Relaxed structures from a DFT study of interstitial C at the coherent twin boundary on (10-12) in Ru (P63/mmc)

They can include metastable forms and reference structures, such as a clean host or a free molecule. Learned potentials proposed many of the starting structures, and made any amorphous part.

A guest at one site (CRu264), relaxed in r2SCAN:
265
Lattice="8.1128 -6.3332 0 8.1128 6.3332 0 0 0 34.8499" pbc="T T T"
Ru 2.705 -0.39 0.449
Ru 5.408 -0.391 0.448
Ru 8.112 -0.388 0.448
Ru 10.817 -0.39 0.447
Ru 13.523 -0.388 0.448
Ru 8.114 5.942 0.448
Ru 5.41 -4.138 0.963
Ru 8.112 -4.139 0.966
Ru 10.817 -4.139 0.961
Ru 5.409 2.194 0.966
Ru 8.112 2.195 0.963
Ru 10.817 2.195 0.963
Ru 4.057 -2.126 2.007
Ru 6.762 -2.127 2.006
Ru 9.462 -2.129 1.998
Ru 12.173 -2.129 1.998
Ru 6.76 4.207 2.006
Ru 9.465 4.208 2.007
Ru 6.759 0.468 2.545
Ru 9.463 0.467 2.539
Ru 12.172 0.467 2.539
Ru 14.876 0.468 2.545
Ru 1.351 0.467 2.55
Ru 4.058 0.467 2.55
Ru 8.11 -3.859 3.595
Ru 10.817 -3.853 3.595
Ru 5.415 -3.847 3.598
Ru 5.412 2.474 3.595
Ru 8.106 2.487 3.598
Ru 10.817 2.486 3.596
Ru 2.705 -1.265 4.101
Ru 5.412 -1.265 4.098
Ru 8.114 -1.268 4.1
Ru 10.817 -1.255 4.065
Ru 13.521 -1.268 4.1
Ru 8.11 5.068 4.098
Ru 1.347 0.721 5.179
Ru 4.062 0.721 5.179
Ru 6.763 0.726 5.179
Ru 9.458 0.742 5.163
Ru 12.177 0.742 5.163
Ru 14.872 0.726 5.179
Ru 4.063 -3.025 5.704
Ru 6.774 -3.025 5.715
Ru 9.456 -3.016 5.69
Ru 12.179 -3.016 5.69
Ru 6.748 3.308 5.715
Ru 9.459 3.308 5.704
Ru 10.817 -0.899 6.621
Ru 2.705 -1.067 6.678
Ru 5.409 -1.035 6.685
Ru 8.095 -1.006 6.682
Ru 13.54 -1.006 6.682
Ru 8.113 5.298 6.685
Ru 8.093 -4.66 7.328
Ru 2.705 1.61 7.302
Ru 5.429 1.673 7.328
Ru 8.109 1.707 7.328
Ru 10.817 1.712 7.318
Ru 13.526 1.707 7.328
C 10.817 -2.738 7.406
Ru 6.765 -2.755 8.636
Ru 4.059 -2.745 8.647
Ru 1.357 -0.168 8.639
Ru 4.052 -0.168 8.639
Ru 6.767 -0.165 8.65
Ru 14.868 -0.165 8.65
Ru 9.456 -0.133 8.647
Ru 12.179 -0.133 8.647
Ru 6.756 3.578 8.636
Ru 9.463 3.588 8.647
Ru 9.402 -2.736 8.831
Ru 12.233 -2.736 8.831
Ru 10.817 1.7 9.949
Ru 8.1 -4.675 9.973
Ru 2.705 1.618 10.018
Ru 5.422 1.658 9.973
Ru 8.115 1.691 9.954
Ru 13.52 1.691 9.954
Ru 2.705 -1.044 10.603
Ru 5.411 -1.046 10.607
Ru 8.12 -1.028 10.608
Ru 10.817 -1.016 10.606
Ru 13.514 -1.028 10.608
Ru 8.111 5.287 10.607
Ru 4.057 -3.034 11.567
Ru 6.765 -3.037 11.572
Ru 9.465 -3.03 11.568
Ru 12.17 -3.03 11.568
Ru 6.757 3.297 11.572
Ru 9.464 3.299 11.567
Ru 1.348 0.711 12.115
Ru 4.061 0.711 12.115
Ru 6.757 0.721 12.108
Ru 9.463 0.722 12.104
Ru 12.171 0.722 12.104
Ru 14.877 0.721 12.108
Ru 2.705 -1.281 13.188
Ru 5.411 -1.274 13.182
Ru 8.115 -1.274 13.178
Ru 10.817 -1.277 13.181
Ru 13.52 -1.274 13.178
Ru 8.11 5.059 13.182
Ru 5.409 -3.862 13.676
Ru 8.112 -3.863 13.677
Ru 10.817 -3.868 13.687
Ru 5.41 2.47 13.677
Ru 8.113 2.471 13.676
Ru 10.817 2.473 13.673
Ru 1.351 0.454 14.734
Ru 4.058 0.454 14.734
Ru 6.763 0.451 14.736
Ru 9.465 0.453 14.731
Ru 12.17 0.453 14.731
Ru 14.872 0.451 14.736
Ru 4.057 -2.139 15.272
Ru 6.762 -2.139 15.272
Ru 9.466 -2.142 15.273
Ru 12.168 -2.142 15.273
Ru 6.76 4.195 15.272
Ru 9.465 4.194 15.272
Ru 10.817 -4.15 16.314
Ru 5.409 -4.148 16.309
Ru 8.113 -4.148 16.31
Ru 5.409 2.185 16.31
Ru 8.113 2.185 16.309
Ru 10.817 2.181 16.314
Ru 2.705 -0.4 16.83
Ru 5.41 -0.399 16.828
Ru 8.114 -0.4 16.829
Ru 10.817 -0.398 16.826
Ru 13.521 -0.4 16.829
Ru 8.112 5.934 16.828
Ru 4.057 -2.417 17.892
Ru 6.76 -2.419 17.894
Ru 9.465 -2.419 17.893
Ru 12.17 -2.419 17.893
Ru 6.761 3.914 17.894
Ru 9.465 3.916 17.892
Ru 6.761 -5.002 18.413
Ru 9.465 -5.003 18.414
Ru 4.057 1.33 18.414
Ru 6.761 1.331 18.413
Ru 9.465 1.331 18.412
Ru 12.17 1.331 18.412
Ru 5.409 -0.678 19.45
Ru 8.113 -0.677 19.449
Ru 10.817 -0.677 19.45
Ru 13.522 -0.677 19.449
Ru 8.113 5.655 19.45
Ru 2.705 -0.677 19.45
Ru 5.409 -3.27 19.989
Ru 8.114 -3.271 19.99
Ru 10.817 -3.27 19.989
Ru 5.408 3.063 19.99
Ru 8.113 3.063 19.989
Ru 10.817 3.063 19.99
Ru 1.352 1.045 21.046
Ru 4.057 1.045 21.046
Ru 6.761 1.045 21.046
Ru 9.465 1.045 21.045
Ru 12.17 1.045 21.045
Ru 14.874 1.045 21.046
Ru 4.057 -1.544 21.539
Ru 6.761 -1.544 21.539
Ru 9.465 -1.544 21.539
Ru 12.169 -1.544 21.539
Ru 6.761 4.79 21.539
Ru 9.465 4.789 21.539
Ru 5.409 -3.534 22.617
Ru 8.113 -3.534 22.617
Ru 10.817 -3.534 22.618
Ru 5.409 2.8 22.617
Ru 8.113 2.8 22.617
Ru 10.817 2.8 22.617
Ru 8.113 -6.115 23.149
Ru 2.705 0.219 23.149
Ru 5.409 0.219 23.149
Ru 8.113 0.219 23.148
Ru 10.817 0.218 23.149
Ru 13.521 0.219 23.148
Ru 4.056 -1.778 24.116
Ru 6.761 -1.778 24.116
Ru 9.465 -1.778 24.116
Ru 12.17 -1.778 24.116
Ru 6.761 4.555 24.116
Ru 9.465 4.555 24.116
Ru 6.761 -4.507 24.755
Ru 9.465 -4.506 24.755
Ru 4.057 1.827 24.755
Ru 6.761 1.827 24.755
Ru 9.465 1.827 24.755
Ru 12.17 1.827 24.755
Ru 5.409 -2.654 26.064
Ru 8.113 -2.654 26.064
Ru 10.817 -2.654 26.064
Ru 2.705 -0.066 26.064
Ru 5.409 -0.065 26.061
Ru 8.113 -0.065 26.063
Ru 10.817 -0.066 26.061
Ru 13.522 -0.065 26.063
Ru 5.409 3.679 26.064
Ru 8.113 3.679 26.064
Ru 10.817 3.678 26.064
Ru 8.113 6.268 26.061
Ru 6.761 -4.505 27.371
Ru 9.465 -4.506 27.371
Ru 4.057 1.828 27.371
Ru 6.761 1.828 27.371
Ru 9.465 1.828 27.371
Ru 12.169 1.828 27.371
Ru 4.057 -1.774 28.011
Ru 6.76 -1.773 28.011
Ru 9.465 -1.773 28.01
Ru 12.17 -1.773 28.01
Ru 6.761 4.56 28.011
Ru 9.465 4.559 28.011
Ru 8.113 -6.11 28.979
Ru 2.705 0.223 28.978
Ru 5.409 0.223 28.979
Ru 8.113 0.223 28.978
Ru 10.817 0.223 28.979
Ru 13.521 0.223 28.978
Ru 5.409 -3.528 29.509
Ru 8.113 -3.528 29.508
Ru 10.817 -3.528 29.508
Ru 5.409 2.805 29.508
Ru 8.113 2.805 29.509
Ru 10.817 2.804 29.509
Ru 4.057 -1.538 30.587
Ru 6.761 -1.537 30.587
Ru 9.465 -1.538 30.587
Ru 12.169 -1.538 30.587
Ru 6.761 4.796 30.587
Ru 9.465 4.796 30.587
Ru 1.352 1.052 31.081
Ru 4.057 1.052 31.081
Ru 6.761 1.052 31.081
Ru 9.466 1.053 31.082
Ru 12.169 1.053 31.082
Ru 14.874 1.052 31.081
Ru 5.41 -3.264 32.136
Ru 8.114 -3.263 32.137
Ru 10.817 -3.264 32.136
Ru 5.408 3.07 32.137
Ru 8.112 3.07 32.136
Ru 10.817 3.072 32.138
Ru 2.705 -0.671 32.675
Ru 5.409 -0.669 32.677
Ru 8.113 -0.669 32.676
Ru 10.817 -0.668 32.677
Ru 13.522 -0.669 32.676
Ru 8.113 5.664 32.677
Ru 6.762 -4.992 33.714
Ru 9.465 -4.994 33.714
Ru 4.057 1.339 33.714
Ru 6.76 1.341 33.714
Ru 9.465 1.341 33.714
Ru 12.17 1.341 33.714
Ru 4.056 -2.407 34.234
Ru 6.761 -2.408 34.232
Ru 9.465 -2.409 34.232
Ru 12.17 -2.409 34.232
Ru 6.761 3.925 34.232
Ru 9.465 3.926 34.234

A guest at one site (CRu264), relaxed in r2SCAN:
265
Lattice="8.1128 -6.3332 0 8.1128 6.3332 0 0 0 34.8499" pbc="T T T"
Ru 2.704 -0.397 0.447
Ru 5.409 -0.396 0.448
Ru 8.113 -0.397 0.447
Ru 10.817 -0.396 0.448
Ru 13.522 -0.397 0.447
Ru 8.113 5.936 0.447
Ru 5.408 -4.146 0.967
Ru 8.113 -4.148 0.964
Ru 10.818 -4.146 0.967
Ru 5.409 2.187 0.965
Ru 8.113 2.187 0.965
Ru 10.817 2.187 0.965
Ru 4.055 -2.138 2.003
Ru 6.759 -2.139 1.997
Ru 9.467 -2.139 1.997
Ru 12.171 -2.138 2.003
Ru 6.76 4.195 2.005
Ru 9.466 4.195 2.005
Ru 1.35 0.456 2.544
Ru 4.056 0.457 2.541
Ru 6.761 0.458 2.544
Ru 9.465 0.458 2.544
Ru 12.17 0.457 2.541
Ru 14.876 0.456 2.544
Ru 5.411 -3.862 3.598
Ru 8.113 -3.857 3.603
Ru 10.815 -3.862 3.598
Ru 5.406 2.48 3.598
Ru 8.113 2.477 3.6
Ru 10.82 2.48 3.598
Ru 2.704 -1.27 4.099
Ru 5.407 -1.274 4.088
Ru 8.113 -1.276 4.079
Ru 10.819 -1.274 4.088
Ru 13.522 -1.27 4.099
Ru 8.113 5.063 4.095
Ru 1.357 0.721 5.175
Ru 4.061 0.718 5.166
Ru 6.764 0.719 5.174
Ru 9.462 0.719 5.174
Ru 12.165 0.718 5.166
Ru 14.869 0.721 5.175
Ru 4.063 -3.03 5.696
Ru 6.758 -3.036 5.699
Ru 9.468 -3.036 5.699
Ru 12.163 -3.03 5.696
Ru 6.761 3.302 5.711
Ru 9.465 3.302 5.711
Ru 5.382 -1.029 6.646
Ru 8.113 -0.968 6.631
Ru 10.844 -1.029 6.646
Ru 2.701 -1.038 6.689
Ru 13.525 -1.038 6.689
Ru 8.113 5.294 6.674
Ru 8.113 -4.678 7.302
Ru 2.711 1.655 7.309
Ru 5.404 1.711 7.328
Ru 8.113 1.704 7.319
Ru 10.822 1.711 7.328
Ru 13.515 1.655 7.309
Ru 4.061 -2.764 8.64
Ru 6.66 -2.847 8.64
Ru 9.566 -2.847 8.64
Ru 12.165 -2.764 8.64
C 8.113 -1.502 8.64
Ru 1.324 -0.174 8.64
Ru 4.082 -0.168 8.64
Ru 12.144 -0.168 8.64
Ru 14.902 -0.174 8.64
Ru 6.643 -0.129 8.64
Ru 9.583 -0.129 8.64
Ru 6.766 3.587 8.64
Ru 9.46 3.587 8.64
Ru 8.113 -4.678 9.977
Ru 2.711 1.655 9.97
Ru 5.404 1.711 9.951
Ru 8.113 1.704 9.96
Ru 10.822 1.711 9.951
Ru 13.515 1.655 9.97
Ru 2.701 -1.038 10.591
Ru 5.382 -1.029 10.634
Ru 8.113 -0.968 10.648
Ru 10.844 -1.029 10.634
Ru 13.525 -1.038 10.591
Ru 8.113 5.294 10.606
Ru 4.063 -3.03 11.583
Ru 6.758 -3.036 11.581
Ru 9.468 -3.036 11.581
Ru 12.163 -3.03 11.583
Ru 6.761 3.302 11.569
Ru 9.465 3.302 11.569
Ru 1.357 0.721 12.104
Ru 4.061 0.718 12.114
Ru 6.764 0.719 12.105
Ru 9.462 0.719 12.105
Ru 12.165 0.718 12.114
Ru 14.869 0.721 12.104
Ru 2.704 -1.27 13.181
Ru 5.407 -1.274 13.192
Ru 8.113 -1.276 13.2
Ru 10.819 -1.274 13.192
Ru 13.522 -1.27 13.181
Ru 8.113 5.063 13.184
Ru 5.411 -3.862 13.681
Ru 8.113 -3.857 13.676
Ru 10.815 -3.862 13.681
Ru 5.406 2.48 13.681
Ru 8.113 2.477 13.679
Ru 10.82 2.48 13.681
Ru 1.35 0.456 14.736
Ru 4.056 0.457 14.738
Ru 6.761 0.458 14.735
Ru 9.465 0.458 14.735
Ru 12.17 0.457 14.738
Ru 14.876 0.456 14.736
Ru 4.055 -2.138 15.276
Ru 6.759 -2.139 15.282
Ru 9.467 -2.139 15.282
Ru 12.171 -2.138 15.276
Ru 6.76 4.195 15.274
Ru 9.466 4.195 15.274
Ru 5.408 -4.146 16.312
Ru 8.113 -4.148 16.315
Ru 10.818 -4.146 16.312
Ru 5.409 2.187 16.314
Ru 8.113 2.187 16.314
Ru 10.817 2.187 16.314
Ru 2.704 -0.397 16.832
Ru 5.409 -0.396 16.831
Ru 8.113 -0.397 16.832
Ru 10.817 -0.396 16.831
Ru 13.522 -0.397 16.832
Ru 8.113 5.936 16.832
Ru 4.057 -2.416 17.897
Ru 6.761 -2.417 17.898
Ru 9.465 -2.417 17.898
Ru 12.169 -2.416 17.897
Ru 6.761 3.918 17.895
Ru 9.465 3.918 17.895
Ru 6.761 -5.002 18.416
Ru 9.465 -5.002 18.416
Ru 4.056 1.333 18.415
Ru 6.761 1.333 18.415
Ru 9.465 1.333 18.415
Ru 12.17 1.333 18.415
Ru 2.705 -0.676 19.451
Ru 5.409 -0.676 19.452
Ru 8.113 -0.676 19.453
Ru 10.817 -0.676 19.452
Ru 13.521 -0.676 19.451
Ru 8.113 5.657 19.452
Ru 5.409 -3.269 19.992
Ru 8.113 -3.27 19.994
Ru 10.817 -3.269 19.992
Ru 5.409 3.064 19.992
Ru 8.113 3.065 19.991
Ru 10.817 3.064 19.992
Ru 1.352 1.046 21.048
Ru 4.057 1.046 21.048
Ru 6.761 1.046 21.048
Ru 9.465 1.046 21.048
Ru 12.169 1.046 21.048
Ru 14.874 1.046 21.048
Ru 4.057 -1.543 21.541
Ru 6.761 -1.544 21.542
Ru 9.465 -1.544 21.542
Ru 12.169 -1.543 21.541
Ru 6.761 4.79 21.541
Ru 9.465 4.79 21.541
Ru 5.409 -3.534 22.62
Ru 8.113 -3.534 22.62
Ru 10.817 -3.534 22.62
Ru 5.409 2.8 22.619
Ru 8.113 2.799 22.619
Ru 10.817 2.8 22.619
Ru 2.705 0.218 23.15
Ru 8.113 0.218 23.15
Ru 13.521 0.218 23.15
Ru 8.113 -6.115 23.151
Ru 5.409 0.218 23.15
Ru 10.817 0.218 23.15
Ru 4.057 -1.778 24.117
Ru 6.761 -1.778 24.118
Ru 9.465 -1.778 24.118
Ru 12.169 -1.778 24.117
Ru 6.761 4.555 24.117
Ru 9.465 4.555 24.117
Ru 6.761 -4.509 24.757
Ru 9.465 -4.509 24.757
Ru 4.056 1.824 24.757
Ru 6.761 1.825 24.757
Ru 9.465 1.825 24.757
Ru 12.17 1.824 24.757
Ru 5.409 -2.657 26.065
Ru 8.113 -2.658 26.065
Ru 10.817 -2.657 26.065
Ru 2.705 -0.069 26.065
Ru 5.409 -0.068 26.065
Ru 8.113 -0.069 26.065
Ru 10.817 -0.068 26.065
Ru 13.521 -0.069 26.065
Ru 5.408 3.676 26.065
Ru 8.113 3.676 26.065
Ru 10.818 3.676 26.065
Ru 8.113 6.265 26.065
Ru 6.761 -4.509 27.372
Ru 9.465 -4.509 27.372
Ru 4.056 1.824 27.372
Ru 6.761 1.825 27.372
Ru 9.465 1.825 27.372
Ru 12.17 1.824 27.372
Ru 4.057 -1.778 28.012
Ru 6.761 -1.778 28.012
Ru 9.465 -1.778 28.012
Ru 12.169 -1.778 28.012
Ru 6.761 4.555 28.012
Ru 9.465 4.555 28.012
Ru 8.113 -6.115 28.978
Ru 2.705 0.218 28.979
Ru 5.409 0.218 28.979
Ru 8.113 0.218 28.979
Ru 10.817 0.218 28.979
Ru 13.521 0.218 28.979
Ru 5.409 -3.534 29.51
Ru 8.113 -3.534 29.509
Ru 10.817 -3.534 29.51
Ru 5.409 2.8 29.51
Ru 8.113 2.799 29.51
Ru 10.817 2.8 29.51
Ru 4.057 -1.543 30.588
Ru 6.761 -1.544 30.588
Ru 9.465 -1.544 30.588
Ru 12.169 -1.543 30.588
Ru 6.761 4.79 30.588
Ru 9.465 4.79 30.588
Ru 1.352 1.046 31.081
Ru 4.057 1.046 31.081
Ru 6.761 1.046 31.081
Ru 9.465 1.046 31.081
Ru 12.169 1.046 31.081
Ru 14.874 1.046 31.081
Ru 5.409 -3.269 32.137
Ru 8.113 -3.27 32.135
Ru 10.817 -3.269 32.137
Ru 5.409 3.064 32.137
Ru 8.113 3.065 32.139
Ru 10.817 3.064 32.137
Ru 2.705 -0.676 32.678
Ru 5.409 -0.676 32.677
Ru 8.113 -0.676 32.676
Ru 10.817 -0.676 32.677
Ru 13.521 -0.676 32.678
Ru 8.113 5.657 32.677
Ru 6.761 -5.002 33.713
Ru 9.465 -5.002 33.713
Ru 4.056 1.333 33.714
Ru 6.761 1.333 33.714
Ru 9.465 1.333 33.714
Ru 12.17 1.333 33.714
Ru 4.057 -2.416 34.232
Ru 6.761 -2.417 34.231
Ru 9.465 -2.417 34.231
Ru 12.169 -2.416 34.232
Ru 6.761 3.918 34.234
Ru 9.465 3.918 34.234

A guest at one site (CRu264), relaxed in r2SCAN:
265
Lattice="8.1128 -6.3332 0 8.1128 6.3332 0 0 0 34.8499" pbc="T T T"
Ru 2.707 -0.395 0.45
Ru 5.413 -0.393 0.44
Ru 8.118 -0.395 0.449
Ru 10.813 -0.395 0.449
Ru 13.518 -0.393 0.44
Ru 8.111 5.938 0.45
Ru 8.105 -4.151 0.953
Ru 10.825 -4.151 0.953
Ru 5.407 -4.141 0.958
Ru 5.41 2.192 0.958
Ru 8.112 2.193 0.966
Ru 10.818 2.193 0.966
Ru 9.465 -2.091 1.925
Ru 4.055 -2.138 2.01
Ru 6.728 -2.128 1.983
Ru 12.202 -2.128 1.983
Ru 6.762 4.195 2.01
Ru 9.465 4.199 2.008
Ru 1.352 0.444 2.548
Ru 4.069 0.436 2.533
Ru 14.861 0.436 2.533
Ru 6.758 0.464 2.547
Ru 9.465 0.497 2.535
Ru 12.173 0.464 2.547
Ru 5.411 -3.855 3.616
Ru 8.024 -3.928 3.625
Ru 10.906 -3.928 3.625
Ru 5.407 2.478 3.616
Ru 8.118 2.485 3.612
Ru 10.812 2.485 3.612
C 9.465 -2.573 3.901
Ru 2.698 -1.274 4.107
Ru 5.41 -1.262 4.109
Ru 13.521 -1.262 4.109
Ru 8.023 -1.207 4.093
Ru 10.908 -1.207 4.093
Ru 8.119 5.059 4.107
Ru 1.352 0.689 5.208
Ru 4.056 0.728 5.191
Ru 6.751 0.749 5.206
Ru 9.465 0.747 5.196
Ru 12.179 0.749 5.206
Ru 14.874 0.728 5.191
Ru 4.054 -3.021 5.721
Ru 6.764 3.312 5.721
Ru 9.465 3.311 5.722
Ru 6.728 -3.025 5.758
Ru 9.465 -3.042 5.843
Ru 12.203 -3.025 5.758
Ru 2.706 -1.032 6.696
Ru 5.407 -1.03 6.705
Ru 8.102 -1.007 6.706
Ru 10.828 -1.007 6.706
Ru 13.523 -1.03 6.705
Ru 8.112 5.301 6.696
Ru 8.113 -4.639 7.347
Ru 2.704 1.694 7.347
Ru 5.409 1.693 7.344
Ru 8.111 1.692 7.33
Ru 10.819 1.692 7.33
Ru 13.522 1.693 7.344
Ru 9.465 3.584 8.647
Ru 9.465 -2.757 8.672
Ru 4.057 -2.749 8.652
Ru 6.759 -2.746 8.652
Ru 12.172 -2.746 8.652
Ru 1.352 -0.162 8.652
Ru 4.063 -0.164 8.655
Ru 6.761 -0.158 8.658
Ru 9.465 -0.161 8.656
Ru 12.169 -0.158 8.658
Ru 14.867 -0.164 8.655
Ru 6.76 3.584 8.652
Ru 8.111 -4.645 9.963
Ru 2.706 1.688 9.963
Ru 5.409 1.694 9.959
Ru 8.114 1.696 9.953
Ru 10.816 1.696 9.953
Ru 13.521 1.694 9.959
Ru 2.704 -1.04 10.6
Ru 5.409 -1.042 10.603
Ru 8.113 -1.042 10.603
Ru 10.817 -1.042 10.603
Ru 13.522 -1.042 10.603
Ru 8.113 5.293 10.6
Ru 4.056 -3.037 11.568
Ru 6.761 -3.037 11.572
Ru 9.465 -3.038 11.574
Ru 12.169 -3.037 11.572
Ru 6.762 3.296 11.568
Ru 9.465 3.295 11.568
Ru 1.352 0.716 12.1
Ru 4.057 0.715 12.101
Ru 6.762 0.715 12.099
Ru 9.465 0.715 12.099
Ru 12.169 0.715 12.099
Ru 14.874 0.715 12.101
Ru 2.704 -1.274 13.177
Ru 5.409 -1.274 13.178
Ru 8.113 -1.274 13.178
Ru 10.818 -1.274 13.178
Ru 13.521 -1.274 13.178
Ru 8.113 5.059 13.177
Ru 5.408 -3.863 13.671
Ru 8.113 -3.864 13.672
Ru 10.818 -3.864 13.672
Ru 5.409 2.47 13.671
Ru 8.113 2.47 13.671
Ru 10.817 2.47 13.671
Ru 1.352 0.451 14.728
Ru 4.057 0.452 14.728
Ru 6.761 0.452 14.728
Ru 9.465 0.452 14.728
Ru 12.17 0.452 14.728
Ru 14.874 0.452 14.728
Ru 4.056 -2.142 15.268
Ru 6.761 -2.142 15.269
Ru 9.465 -2.142 15.269
Ru 12.17 -2.142 15.269
Ru 6.761 4.192 15.268
Ru 9.465 4.191 15.268
Ru 5.409 -4.15 16.305
Ru 8.113 -4.15 16.305
Ru 10.817 -4.15 16.305
Ru 5.409 2.184 16.305
Ru 8.113 2.184 16.304
Ru 10.817 2.184 16.304
Ru 2.705 -0.4 16.823
Ru 5.409 -0.4 16.823
Ru 8.113 -0.4 16.823
Ru 10.817 -0.4 16.823
Ru 13.521 -0.4 16.823
Ru 8.113 5.933 16.823
Ru 4.057 -2.42 17.889
Ru 6.761 -2.42 17.889
Ru 9.465 -2.42 17.889
Ru 12.17 -2.42 17.889
Ru 6.761 3.913 17.889
Ru 9.465 3.913 17.888
Ru 6.761 -5.004 18.407
Ru 9.465 -5.004 18.407
Ru 4.057 1.329 18.407
Ru 6.761 1.329 18.407
Ru 9.465 1.329 18.407
Ru 12.17 1.329 18.407
Ru 2.704 -0.679 19.443
Ru 5.409 -0.679 19.443
Ru 8.113 -0.679 19.443
Ru 10.817 -0.679 19.443
Ru 13.522 -0.679 19.443
Ru 8.113 5.655 19.443
Ru 5.409 -3.272 19.984
Ru 8.113 -3.272 19.984
Ru 10.817 -3.272 19.984
Ru 5.409 3.062 19.984
Ru 8.113 3.062 19.984
Ru 10.818 3.062 19.984
Ru 1.352 1.043 21.04
Ru 4.057 1.043 21.04
Ru 6.761 1.043 21.04
Ru 9.465 1.043 21.04
Ru 12.17 1.043 21.04
Ru 14.874 1.043 21.04
Ru 4.057 -1.546 21.534
Ru 6.761 -1.546 21.534
Ru 9.465 -1.546 21.534
Ru 12.17 -1.546 21.534
Ru 6.761 4.787 21.534
Ru 9.465 4.787 21.534
Ru 5.409 -3.536 22.611
Ru 8.113 -3.535 22.611
Ru 10.817 -3.535 22.611
Ru 5.409 2.798 22.611
Ru 8.113 2.798 22.611
Ru 10.817 2.798 22.611
Ru 8.113 -6.116 23.143
Ru 2.704 0.217 23.143
Ru 5.409 0.217 23.143
Ru 8.113 0.217 23.143
Ru 10.817 0.217 23.143
Ru 13.522 0.217 23.143
Ru 4.057 -1.78 24.11
Ru 6.761 -1.78 24.11
Ru 9.465 -1.779 24.109
Ru 12.169 -1.78 24.11
Ru 6.761 4.553 24.11
Ru 9.465 4.553 24.11
Ru 6.761 -4.509 24.749
Ru 9.465 -4.51 24.75
Ru 4.057 1.824 24.749
Ru 9.465 1.825 24.75
Ru 6.761 1.823 24.75
Ru 12.169 1.823 24.75
Ru 5.408 -2.657 26.058
Ru 8.114 -2.657 26.057
Ru 10.816 -2.657 26.057
Ru 2.705 -0.068 26.058
Ru 5.409 -0.068 26.057
Ru 8.113 -0.068 26.056
Ru 10.817 -0.068 26.056
Ru 13.522 -0.068 26.057
Ru 5.41 3.676 26.058
Ru 8.112 3.676 26.058
Ru 10.818 3.676 26.058
Ru 8.113 6.266 26.058
Ru 6.761 -4.507 27.366
Ru 9.465 -4.51 27.364
Ru 4.056 1.826 27.366
Ru 6.761 1.824 27.365
Ru 9.465 1.825 27.367
Ru 12.169 1.824 27.365
Ru 4.057 -1.777 28.006
Ru 6.761 -1.778 28.004
Ru 9.465 -1.778 28.005
Ru 12.169 -1.778 28.004
Ru 6.76 4.557 28.006
Ru 9.465 4.555 28.005
Ru 8.113 -6.114 28.972
Ru 2.704 0.219 28.972
Ru 5.409 0.22 28.973
Ru 8.113 0.221 28.974
Ru 10.817 0.221 28.974
Ru 13.521 0.22 28.973
Ru 5.409 -3.532 29.503
Ru 8.113 -3.532 29.502
Ru 10.817 -3.532 29.502
Ru 5.408 2.801 29.503
Ru 8.113 2.802 29.504
Ru 10.818 2.802 29.504
Ru 4.056 -1.542 30.581
Ru 6.761 -1.54 30.581
Ru 9.465 -1.54 30.582
Ru 12.17 -1.54 30.581
Ru 6.761 4.792 30.581
Ru 9.465 4.792 30.583
Ru 1.352 1.045 31.075
Ru 4.057 1.047 31.076
Ru 6.761 1.049 31.074
Ru 12.169 1.049 31.074
Ru 14.873 1.047 31.076
Ru 9.465 1.051 31.077
Ru 5.408 -3.267 32.131
Ru 8.111 -3.268 32.126
Ru 10.82 -3.268 32.126
Ru 5.41 3.066 32.131
Ru 8.113 3.066 32.133
Ru 10.817 3.066 32.133
Ru 2.703 -0.674 32.673
Ru 5.408 -0.672 32.671
Ru 8.111 -0.672 32.673
Ru 10.82 -0.672 32.673
Ru 13.522 -0.672 32.671
Ru 8.114 5.659 32.673
Ru 6.761 -4.998 33.706
Ru 9.465 -4.995 33.712
Ru 4.057 1.335 33.706
Ru 6.758 1.341 33.706
Ru 9.465 1.337 33.707
Ru 12.173 1.341 33.706
Ru 4.057 -2.411 34.229
Ru 6.759 -2.415 34.223
Ru 9.465 -2.418 34.199
Ru 12.172 -2.415 34.223
Ru 6.761 3.922 34.229
Ru 9.465 3.923 34.233
